Relaxed structures: In0.5625Ga0.4375As/In0.4375Al0.5625As on InP(001)

Each layer is strained to the substrate's lattice, and an alloy is one quasirandom cell.

A superlattice of the two layers (Al14As48Ga11In23), relaxed in r2SCAN:
96
Lattice="8.3226 0 0 0 8.3226 0 0 0 35.1088" pbc="T T T"
In 8.294 4.195 0.719
Ga 4.197 4.2 0.787
In 4.192 8.289 0.84
In 8.284 8.281 0.784
As 2.161 4.244 2.172
As 6.17 4.18 2.275
As 2.062 8.229 2.345
As 6.254 8.316 2.449
In 2.088 2.134 3.738
Ga 6.233 2.143 3.719
Ga 2.09 6.178 3.692
Ga 6.233 6.19 3.726
As 0.004 6.136 5.069
As 4.157 6.149 5.083
As 4.274 2.177 5.195
As 8.21 2.185 5.181
Ga 4.196 4.201 6.589
Ga 8.288 4.199 6.587
In 4.197 8.288 6.608
In 8.282 8.286 6.609
As 2.08 4.167 7.902
As 6.244 4.269 8.019
As 2.087 0.01 8.119
As 6.23 8.22 8.235
In 6.232 2.147 9.6
In 2.099 2.158 9.593
In 2.097 6.18 9.587
Ga 6.234 6.179 9.589
As 8.218 6.206 11.026
As 0.007 2.101 11.147
As 4.272 6.121 11.082
As 4.163 2.208 11.204
Ga 4.206 4.205 12.637
In 4.198 8.289 12.578
In 8.28 8.277 12.634
In 8.291 4.194 12.69
As 2.206 4.278 14.078
As 2.104 8.208 14.127
As 6.21 0.008 14.242
As 6.124 4.16 14.192
In 2.144 2.092 15.546
Ga 6.176 2.092 15.597
Ga 2.148 6.232 15.572
Ga 6.186 6.237 15.565
As 8.317 6.22 16.826
As 8.234 2.097 16.926
As 4.181 6.252 17.045
As 4.245 2.069 17.145
Al 4.192 4.188 18.444
In 8.286 8.286 18.43
In 8.284 4.193 18.466
Al 4.194 8.293 18.487
As 2.19 4.251 19.857
As 2.164 8.231 19.882
As 6.121 4.174 19.968
As 6.154 8.309 19.993
Al 6.195 2.095 21.331
Al 2.126 6.226 21.312
Al 6.197 6.226 21.343
In 2.128 2.093 21.354
As 0.004 6.141 22.623
As 8.208 2.177 22.737
As 4.156 6.241 22.756
As 4.281 2.077 22.872
Al 8.287 4.195 24.15
Al 4.187 4.192 24.165
Al 4.191 8.288 24.167
In 8.284 8.286 24.16
As 2.083 4.162 25.46
As 2.186 0.001 25.552
As 6.228 4.274 25.573
As 6.124 8.213 25.666
In 2.14 2.105 27.094
In 6.189 2.103 27.091
In 2.137 6.219 27.095
Al 6.194 6.222 27.094
As 8.217 6.246 28.463
As 0.003 2.071 28.577
As 4.278 6.22 28.659
As 4.165 2.094 28.772
Al 4.194 4.189 30.093
In 8.283 4.195 30.074
Al 4.192 8.288 30.064
In 8.282 8.283 30.104
As 2.175 4.277 31.485
As 2.199 8.204 31.498
As 6.109 0.004 31.617
As 6.139 4.155 31.604
In 2.139 2.087 32.941
Al 6.184 2.089 32.983
Al 2.139 6.231 32.963
Al 6.192 6.232 32.951
As 8.316 6.259 34.213
As 8.231 2.058 34.327
As 4.18 6.162 34.392
As 4.253 2.165 34.505
